Relaxed surfaces of SnPd6Sb (P4/mmm)

Miller indices refer to the conventional cell with roughly a = 5.7 Å, c = 4.0 Å. A slab's termination, or an adsorbate's site, needn't be the most stable one. Unless it was free, the lattice is the bulk crystal's, which may come from another functional.

A (201) slab (24 Pd, 4 Sb and 4 Sn atoms), relaxed in RPBE:
32
Lattice="5.7808 0 0 0 9.9866 0 0 0 21.3615" pbc="T T F"
Sn 0 3.298 7.136
Pd 2.89 3.312 7.132
Pd 0 8.302 7.15
Pd 1.444 0.821 7.176
Pd 4.337 0.821 7.176
Pd 1.442 5.806 7.206
Pd 4.339 5.806 7.206
Sb 2.89 8.268 7.226
Sb 2.89 1.655 9.378
Pd 1.443 4.093 9.491
Pd 4.338 4.093 9.491
Sn 0 6.624 9.454
Pd 1.44 9.089 9.491
Pd 4.341 9.089 9.491
Pd 0 1.59 9.569
Pd 2.89 6.564 9.583
Pd 2.89 0.05 11.779
Pd 0 5.024 11.792
Pd 1.443 2.521 11.871
Pd 4.338 2.521 11.871
Pd 1.44 7.512 11.87
Pd 4.341 7.512 11.87
Sn 0 9.977 11.908
Sb 2.89 4.959 11.983
Sb 2.89 8.333 14.136
Pd 1.442 0.808 14.156
Pd 4.339 0.808 14.156
Sn 0 3.316 14.226
Pd 2.89 3.302 14.229
Pd 1.444 5.793 14.186
Pd 4.337 5.793 14.186
Pd 0 8.299 14.212

A (201) slab with CO added as an adsorbate (1 C, 1 O, 24 Pd, 4 Sb and 4 Sn atoms), relaxed in RPBE with the first 16 atoms held:
34
Lattice="5.7808 0 0 0 9.9866 0 0 0 21.3615" pbc="T T F"
Pd 1.444 0.821 5.926
Pd 4.337 0.821 5.926
Sn 0 3.298 5.886
Pd 2.89 3.312 5.882
Pd 0 8.302 5.9
Pd 1.442 5.806 5.956
Pd 4.339 5.806 5.956
Sb 2.89 8.268 5.976
Sb 2.89 1.655 8.128
Pd 1.443 4.093 8.241
Pd 4.338 4.093 8.241
Sn 0 6.624 8.204
Pd 1.44 9.089 8.241
Pd 4.341 9.089 8.241
Pd 0 1.59 8.319
Pd 2.89 6.564 8.333
Pd 2.891 0.042 10.529
Pd 1.459 2.515 10.626
Pd 4.323 2.514 10.627
Pd 0 5.008 10.591
Sb 2.892 4.96 10.585
Pd 1.445 7.473 10.649
Pd 4.337 7.473 10.649
Sn 0.001 9.952 10.642
Pd 1.43 0.807 12.914
Pd 4.352 0.807 12.915
Sn 0.001 3.252 12.916
Sb 2.89 8.428 12.874
Pd 1.464 5.747 13.024
Pd 4.321 5.746 13.025
Pd 0.001 8.273 12.962
Pd 2.892 3.303 13.089
C 2.888 4.981 14.386
O 2.89 5.019 15.57

A (201) slab with CO added as an adsorbate (1 C, 1 O, 24 Pd, 4 Sb and 4 Sn atoms), relaxed in RPBE with the first 16 atoms held:
34
Lattice="5.7808 0 0 0 9.9866 0 0 0 21.3615" pbc="T T F"
Pd 1.444 0.821 5.926
Pd 4.337 0.821 5.926
Sn 0 3.298 5.886
Pd 2.89 3.312 5.882
Pd 0 8.302 5.9
Pd 1.442 5.806 5.956
Pd 4.339 5.806 5.956
Sb 2.89 8.268 5.976
Sb 2.89 1.655 8.128
Pd 1.443 4.093 8.241
Pd 4.338 4.093 8.241
Sn 0 6.624 8.204
Pd 1.44 9.089 8.241
Pd 4.341 9.089 8.241
Pd 0 1.59 8.319
Pd 2.89 6.564 8.333
Pd 5.777 5.001 10.549
Pd 2.886 0.008 10.618
Pd 1.443 2.471 10.637
Pd 4.338 2.466 10.637
Pd 1.419 7.499 10.612
Pd 4.363 7.504 10.612
Sn 5.78 9.972 10.615
Sb 2.89 4.939 10.689
Sb 2.89 8.193 12.847
Sn 5.779 3.356 12.938
Pd 1.439 5.782 12.934
Pd 4.339 5.787 12.935
Pd 1.411 0.795 13.037
Pd 4.359 0.783 13.036
Pd 2.893 3.289 12.969
Pd 0.005 8.325 13.059
C 5.779 9.979 14.4
O 5.778 0.001 15.582

A (201) slab with CO added as an adsorbate (1 C, 1 O, 24 Pd, 4 Sb and 4 Sn atoms), relaxed in RPBE with the first 16 atoms held:
34
Lattice="5.7808 0 0 0 9.9866 0 0 0 21.3615" pbc="T T F"
Pd 1.444 0.821 5.926
Pd 4.337 0.821 5.926
Sn 0 3.298 5.886
Pd 2.89 3.312 5.882
Pd 0 8.302 5.9
Pd 1.442 5.806 5.956
Pd 4.339 5.806 5.956
Sb 2.89 8.268 5.976
Sb 2.89 1.655 8.128
Pd 1.443 4.093 8.241
Pd 4.338 4.093 8.241
Sn 0 6.624 8.204
Pd 1.44 9.089 8.241
Pd 4.341 9.089 8.241
Pd 0 1.59 8.319
Pd 2.89 6.564 8.333
Pd 1.282 7.515 10.539
Pd 2.884 9.98 10.545
Pd 1.46 2.472 10.577
Pd 4.344 2.469 10.603
Sb 2.891 4.916 10.633
Pd 5.732 4.983 10.673
Sn 5.741 9.944 10.652
Pd 4.186 7.375 10.78
Pd 1.707 5.945 12.837
Pd 1.438 0.839 12.909
Pd 4.343 0.842 12.925
Sn 0.085 3.255 12.934
Pd 2.914 3.339 12.911
Sb 2.843 8.468 12.9
Pd 0.001 8.333 12.961
Pd 4.631 5.718 13.242
C 4.265 5.703 15.125
O 4.073 5.662 16.263
